Relaxed structures from a DFT study of an O vacancy near the interface of orthorhombic Hf0.5Zr0.5O2(100) on amorphous SiO2

They can include metastable forms and reference structures, such as a clean host or a free molecule. Learned potentials proposed many of the starting structures, and made any amorphous part.

A periodic cell (Hf50O347Si74Zr50), relaxed in HSE06:
521
Lattice="11.3553 11.343 0 -11.2586 11.343 0 0 0 25.8547" pbc="T T T"
O -1.619 7.993 0.042
O -1.567 19.316 0.008
O -0.012 21.587 0.013
O -0.112 10.255 0.053
O 2.881 6.002 0.152
O 4.953 7.649 0.245
O -4.575 12.412 0.234
O 6.801 12.409 0.179
O -1.993 13.159 0.178
O 2.93 17.337 0.167
O 0.353 6.795 0.324
O -6.355 7.646 0.252
O -4.04 8.846 0.277
O 7.276 8.838 0.271
O 9.376 13.228 0.271
O 0.392 18.11 0.319
O -8.821 10.935 0.406
O 2.447 10.916 0.365
O -6.364 15.484 0.424
O 4.963 15.481 0.405
Zr -2.16 15.445 0.923
Zr -2.186 4.129 0.952
Hf 1.099 4.985 0.956
Hf 3.561 9.289 1.044
Zr -8.843 13.19 0.973
Zr 2.457 13.167 0.963
Hf 1.136 16.302 0.952
Hf -7.745 9.288 1.081
Zr -0.014 8.601 1.218
Zr 0.043 19.935 1.183
Zr 4.643 5.848 1.309
Zr -4.483 10.683 1.309
Zr 6.84 10.687 1.277
Zr 4.697 17.177 1.309
Hf -3.079 7.398 1.42
Hf 10.523 11.943 1.424
Hf -0.822 11.953 1.42
Hf -5.363 14.126 1.387
Hf 5.966 14.125 1.365
Hf -3.021 18.729 1.407
O 8.802 10.745 1.735
O -0.392 3.712 1.839
O -2.525 10.748 1.762
O -7.031 12.971 1.829
O 4.291 12.966 1.788
O -0.366 15.017 1.816
O -4.717 6.207 1.882
O 1.865 8.465 1.885
O -4.668 17.551 1.875
O 1.903 19.791 1.894
O -5.998 10.084 2.424
O 5.32 10.089 2.396
O -3.577 14.667 2.423
O 2.053 14.749 2.441
O 7.741 14.671 2.431
O 0.932 1.093 2.458
O 2.012 3.41 2.454
O 0.965 12.434 2.45
O -2.418 5.613 2.593
O -1.402 7.934 2.578
O -2.368 16.946 2.579
O -1.342 19.271 2.555
O 3.192 5.588 2.655
O -7.158 7.914 2.677
O 4.154 7.919 2.662
O -0.287 10.241 2.689
O 6.527 12.365 2.746
O 3.254 16.925 2.665
O -0.222 21.572 2.675
O -4.797 12.362 2.779
O 0.703 6.16 2.934
O 0.753 17.47 2.933
O -3.823 8.701 2.97
O 7.496 8.694 2.96
O -8.294 10.738 3.047
O 3.012 10.761 3.023
O -5.969 15.403 3.017
O 5.343 15.392 3.001
O -1.511 1.626 3.092
O -1.485 12.975 3.087
Zr 0.252 2.85 3.619
Zr 2.421 7.333 3.619
Zr -6.677 11.853 3.64
Zr 4.641 11.854 3.611
Zr 0.295 14.19 3.608
Zr 2.464 18.663 3.623
Zr -4.248 5.117 3.658
Zr -2.041 9.702 3.733
Zr 9.274 9.695 3.716
Zr -4.198 16.464 3.652
Hf 3.425 4.087 4.027
Hf -1 6.305 4.024
Hf -5.659 8.591 3.978
Hf 5.654 8.594 3.959
Hf -10.054 10.882 3.987
Hf 1.253 10.889 3.976
Hf -3.315 13.158 4.028
Hf 8.003 13.156 4.019
Hf 3.477 15.421 4.023
Hf -0.952 17.64 4.013
O -0.957 4.249 4.522
O -5.467 6.539 4.482
O 5.841 6.542 4.475
O 1.256 8.803 4.5
O -3.196 11.111 4.544
O 8.116 11.105 4.524
O -7.744 13.346 4.484
O 3.566 13.338 4.465
O -0.914 15.587 4.516
O 1.307 20.14 4.507
O 0.517 1.287 5.028
O -6.236 10.345 5.043
O 5.073 10.348 5.019
O 0.559 12.631 5.018
O -1.681 19.441 5.05
O 2.76 5.825 5.119
O -1.731 8.1 5.063
O -3.957 14.908 5.058
O 7.355 14.905 5.057
O 2.808 17.16 5.123
O 1.683 3.557 5.238
O -2.826 5.828 5.225
O 1.734 14.895 5.231
O -2.778 17.172 5.219
O -7.352 8.08 5.276
O 3.957 8.085 5.264
O -0.584 10.383 5.273
O 6.257 12.639 5.342
O -0.533 21.724 5.269
O -5.058 12.64 5.361
O 0.196 6.542 5.715
O -4.332 8.83 5.672
O 6.975 8.83 5.662
O -8.822 11.101 5.715
O 2.482 11.099 5.706
O 9.234 13.377 5.746
O -6.567 15.618 5.718
O 4.744 15.613 5.709
O 0.243 17.88 5.707
O -2.077 13.379 5.75
Zr -2.195 4.086 6.3
Zr 4.579 6.352 6.284
Zr 0.08 8.637 6.272
Zr -4.449 10.892 6.299
Zr 6.862 10.889 6.283
Zr 2.359 13.146 6.28
Zr -8.948 13.15 6.29
Zr -2.149 15.43 6.299
Zr 4.626 17.689 6.288
Zr 0.127 19.975 6.269
Hf -3.181 7.433 6.595
Hf -7.655 9.686 6.619
Hf 3.653 9.688 6.607
Hf -0.892 11.983 6.61
Hf 10.417 11.981 6.61
Hf -3.133 18.777 6.589
Hf 1.367 5.144 6.661
Hf -5.402 14.232 6.671
Hf 5.911 14.227 6.662
Hf 1.414 16.483 6.657
O -4.878 6.253 7.115
O 1.926 8.581 7.132
O -4.83 17.598 7.113
O 1.97 19.923 7.136
O -0.36 4.001 7.174
O -2.627 10.858 7.186
O 8.68 10.855 7.177
O -7.126 13.109 7.201
O 4.183 13.106 7.187
O -0.314 15.342 7.169
O 0.826 1.145 7.594
O -1.41 7.969 7.642
O 5.407 10.251 7.642
O 0.874 12.489 7.585
O -1.364 19.311 7.637
O 3.148 5.677 7.69
O -5.901 10.249 7.66
O -3.631 14.792 7.718
O 7.677 14.79 7.715
O 3.195 17.016 7.691
O -2.532 5.702 7.844
O -0.271 10.229 7.825
O -2.484 17.048 7.842
O -0.223 21.573 7.827
O 1.988 3.41 7.943
O -7.037 7.995 7.873
O 4.273 7.998 7.868
O 2.036 14.751 7.937
O -4.738 12.519 7.994
O 6.57 12.52 7.984
O 0.763 6.289 8.338
O -3.783 8.591 8.32
O 7.525 8.592 8.315
O 0.808 17.631 8.334
O -1.53 1.777 8.416
O -8.236 10.841 8.372
O 3.073 10.841 8.364
O -1.483 13.121 8.418
O -6.01 15.325 8.423
O 5.296 15.321 8.414
Zr -4.364 5.232 8.912
Zr 2.506 7.447 8.88
Zr -2.079 9.751 8.885
Zr 9.227 9.752 8.884
Zr 0.227 14.241 8.947
Zr -4.315 16.58 8.914
Zr 2.55 18.789 8.88
Zr 0.181 2.896 8.951
Zr -6.514 11.997 8.968
Zr 4.794 11.996 8.956
Hf -10.083 10.837 9.148
Hf 1.226 10.834 9.142
Hf -1.092 6.432 9.179
Hf -1.045 17.777 9.18
Hf -5.599 8.722 9.29
Hf 5.71 8.722 9.284
Hf 3.475 15.393 9.347
Hf 3.428 4.053 9.355
Hf -3.323 13.288 9.355
Hf 7.986 13.283 9.35
O -5.594 6.629 9.683
O 5.711 6.631 9.684
O 1.22 8.784 9.653
O 1.269 20.129 9.657
O -0.982 4.372 9.828
O -0.936 15.717 9.827
O -2.991 11.3 9.98
O 8.311 11.295 9.972
O -7.711 13.331 10.002
O 3.594 13.327 9.995
O 0.651 1.233 10.102
O 0.699 12.574 10.092
O -1.699 8.172 10.228
O -6.134 10.486 10.249
O 5.183 10.487 10.232
O -1.648 19.518 10.23
O 2.739 5.846 10.254
O 2.786 17.185 10.252
O -2.885 5.987 10.399
O -0.584 10.395 10.358
O -3.947 15.071 10.412
O 7.361 15.064 10.405
O -2.836 17.335 10.403
O -0.535 21.74 10.367
O -7.408 8.217 10.545
O 3.9 8.222 10.549
O 1.615 3.561 10.632
O -5.053 12.817 10.637
O 6.254 12.814 10.634
O 1.662 14.901 10.625
O -4.275 8.982 10.938
O 7.033 8.979 10.935
O 0.015 6.573 11.008
O -6.588 15.674 11.05
O 4.719 15.669 11.042
O 0.066 17.918 11.009
O -2.135 2.231 11.139
O -9.027 10.866 11.122
O 2.271 10.86 11.115
O -2.091 13.579 11.141
Zr 4.462 6.429 11.447
Zr 0.128 8.684 11.441
Zr 4.509 17.766 11.44
Zr 0.181 20.028 11.447
Zr -2.258 4.294 11.492
Zr -9.075 12.91 11.517
Zr 2.226 12.907 11.508
Zr -2.21 15.644 11.496
Zr -4.566 10.988 11.686
Zr 6.741 10.981 11.68
Hf -1.28 11.772 11.659
Hf 10.036 11.773 11.67
Hf -3.071 7.577 11.828
Hf 1.284 16.625 11.849
Hf -3.018 18.926 11.835
Hf 1.235 5.286 11.853
O -4.92 6.407 12.147
Hf -5.346 14.416 12.114
Hf 5.953 14.402 12.103
O 6.39 6.414 12.151
O 1.813 8.261 12.291
Hf -7.949 9.52 12.315
Hf 3.341 9.522 12.326
O 1.87 19.609 12.289
O -0.437 4.009 12.52
O -0.39 15.353 12.515
O 0.278 1.505 12.6
O 8.454 11.149 12.592
O -2.853 11.151 12.597
O 0.318 12.844 12.59
O 3.005 5.848 12.829
O 3.059 17.178 12.826
O -1.415 8.204 12.875
O -0.348 10.349 12.934
O -1.361 19.551 12.886
O -2.53 5.824 12.987
O 3.506 12.341 12.965
O -7.793 12.362 12.979
O -2.474 17.175 12.995
O -0.296 21.697 12.952
O -6.139 10.423 13.085
O 5.163 10.409 13.074
O -5.178 12.639 13.138
O 6.121 12.626 13.136
O -6.686 7.77 13.169
O 4.62 7.768 13.181
O -3.801 15.187 13.232
O 7.495 15.176 13.217
O 1.903 3.295 13.278
O 1.941 14.63 13.268
Si 0.291 2.889 13.412
Si 0.329 14.225 13.406
O -4.014 8.313 13.521
O 7.294 8.322 13.522
Si -5.198 7.269 13.559
Si 6.112 7.275 13.566
O -6.72 14.793 13.574
O 4.575 14.769 13.565
O 0.803 5.869 13.772
Si -6.468 11.877 13.788
Si 4.83 11.861 13.778
O 0.857 17.208 13.769
Si -0.98 9.302 14.012
Si -0.915 20.64 14.029
Si -3.506 5.177 14.133
O -8.586 9.873 14.182
O 2.698 9.878 14.192
Si -3.442 16.532 14.15
Si 2.275 6.152 14.322
Si 2.331 17.479 14.319
Si 3.175 3.537 14.388
Si 3.212 14.858 14.381
O -4.826 6.05 14.601
O -4.767 17.402 14.609
O 0.292 8.751 14.821
O 0.368 20.089 14.822
O -0.241 2.684 14.872
O -0.223 14.024 14.859
O -2.119 9.615 15.115
O 2.901 4.92 15.169
O 2.514 7.467 15.205
Si 1.858 8.954 15.197
O 9.221 9.6 15.155
O 2.946 16.24 15.165
O 2.587 18.795 15.193
Si 1.937 20.285 15.186
O -6.49 12.034 15.414
O 4.788 11.998 15.405
O -2.64 4.988 15.479
O -8.364 13.736 15.501
O 2.909 13.701 15.475
O -2.581 16.36 15.503
O 0.39 11.64 15.979
O -10.852 11.652 16.011
Si -0.212 1.778 16.206
Si -0.187 13.125 16.199
O -1.825 7.36 16.436
Si -7.123 13.198 16.381
Si 4.134 13.152 16.37
O 5.111 14.448 16.545
O -6.143 14.498 16.546
O -1.702 18.7 16.476
Si -2.126 8.95 16.607
O -1.733 12.95 16.623
O 9.59 12.919 16.592
Si -1.925 5.775 16.712
O 1.75 9.568 16.716
Si -1.838 17.116 16.742
Si -2.002 20.288 16.653
O 1.859 20.897 16.705
O -0.525 5.025 17.03
O -0.444 16.348 17.035
Si 0.502 10.504 17.154
Si 0.635 21.847 17.172
O 0.555 2.664 17.319
O 0.624 13.993 17.295
O -3.559 9.15 17.388
O -0.896 9.683 17.385
O 7.54 14.325 17.35
O -3.728 14.403 17.409
O -0.769 21.04 17.408
O 7.848 9.127 17.479
Si 6.086 14.85 17.767
Si -5.19 14.941 17.775
O 3.693 12.718 17.875
O -7.55 12.764 17.891
Si -2.508 13.509 17.918
Si 8.783 13.47 17.87
Si -0.239 3.836 18.106
O -2.698 5.561 18.097
Si -0.133 15.168 18.114
O -5.118 16.522 18.146
O -2.585 16.909 18.146
O 6.132 16.424 18.151
O -10.412 11.335 18.53
O 0.75 11.369 18.505
O -1.571 3.1 18.695
O 8.268 12.208 18.716
O -3.071 12.258 18.748
O -1.458 14.441 18.737
Si -4.249 8.906 18.864
Si -4.001 5.783 18.985
Si 7.191 8.896 18.97
Si -3.884 17.13 19.044
O 5.602 14.013 19.059
O -5.707 14.15 19.079
O -4.083 7.356 19.222
O -5.843 9.119 19.208
O 0.61 4.381 19.334
O 5.587 9.086 19.267
Si 4.272 13.147 19.349
O 0.766 15.723 19.305
Si -6.994 13.223 19.363
O -3.876 18.696 19.371
O 1.33 6.916 19.698
O 1.436 18.271 19.718
O -3.455 9.883 19.871
O 0.667 9.391 20.038
O 7.989 9.904 19.957
Si 0.324 10.948 20.007
Si -2.789 11.338 20.04
Si 0.475 22.3 20.031
Si 8.626 11.383 20.052
O 4.685 11.822 20.148
O 0.631 20.71 20.077
O -6.488 11.936 20.169
O -1.227 11.172 20.276
O 10.205 11.336 20.277
O -3.845 5.078 20.421
Si 1.093 5.471 20.385
O 3.171 8.703 20.443
O -7.968 14.022 20.4
O 3.342 13.984 20.397
O -3.803 16.322 20.441
Si 1.264 16.799 20.37
O -8.189 8.815 20.506
Si 1.623 8.244 20.58
Si 1.647 19.606 20.613
Si 4.773 8.797 20.663
Si -6.576 8.872 20.657
O 2.71 16.419 20.94
O 2.496 5.06 21.021
O -9.994 11.696 21.147
O 1.092 11.788 21.133
O -6.286 15.869 21.128
O 5.147 15.659 21.223
O -3.382 12.099 21.309
O 8.035 12.202 21.284
Si 3.525 3.929 21.439
O 5.274 7.445 21.395
O -6.094 7.504 21.383
Si 3.632 15.218 21.441
O 0.085 5.624 21.645
O 0.264 16.892 21.646
O -6.131 10.011 21.728
Si 4.735 11.503 21.739
Si -4.776 15.898 21.662
Si 6.645 15.957 21.699
O 5.117 9.945 21.758
Si -6.347 11.612 21.768
O 1.099 7.979 22.096
O 1.129 19.304 22.121
O -4.39 14.422 22.175
O 7.318 14.608 22.257
O 3.323 11.735 22.428
Si -4.339 12.815 22.374
Si 7.297 13.013 22.429
O -7.753 11.91 22.492
O 5.788 12.45 22.514
Si -9.362 11.992 22.593
Si 1.75 11.983 22.579
O -4.809 5.772 22.828
Si 0.445 6.677 22.831
O -4.77 17.013 22.846
Si 0.519 17.972 22.834
Si -5.828 7.031 22.909
Si 5.504 6.962 22.922
O 3.441 3.665 23.047
O 3.427 14.986 23.037
O 1.486 2.112 23.159
O 1.448 13.46 23.168
O 4.109 6.662 23.663
O -0.895 6.827 23.713
O -9.896 10.912 23.689
O 1.209 10.913 23.68
O 4.153 18.03 23.67
O -0.843 18.099 23.686
O 1.617 6.23 23.837
O 6.232 8.137 23.79
O -5.113 8.209 23.781
O -3.506 12.655 23.774
O 8.124 12.737 23.795
O 1.679 17.56 23.862
Si 2.559 14.178 24.146
Si 2.56 2.862 24.158
Si 2.837 6.936 24.658
Si 2.888 18.283 24.681
O -7.893 13.117 25.022
O 3.356 13.071 24.989
O 2.687 8.465 25.156
O 2.722 19.808 25.186
Si -1.106 6.461 25.292
Si -5.417 8.67 25.279
Si 5.904 8.656 25.266
Si -10.105 11.088 25.267
Si 1.132 11.092 25.268
Si -3.42 13.215 25.261
Si 7.988 13.247 25.294
Si -1.061 17.775 25.275
O 1.874 3.584 25.496
O -0.617 4.816 25.537
O 1.918 14.912 25.499
O -0.578 16.131 25.527
O 5.235 10.088 25.624
O -3.838 14.732 25.642
O -6.089 10.094 25.657
O 7.505 14.747 25.655
O 0.621 1.205 25.778
O -2.654 5.906 25.837
O 0.635 12.558 25.788
O -2.612 17.23 25.824
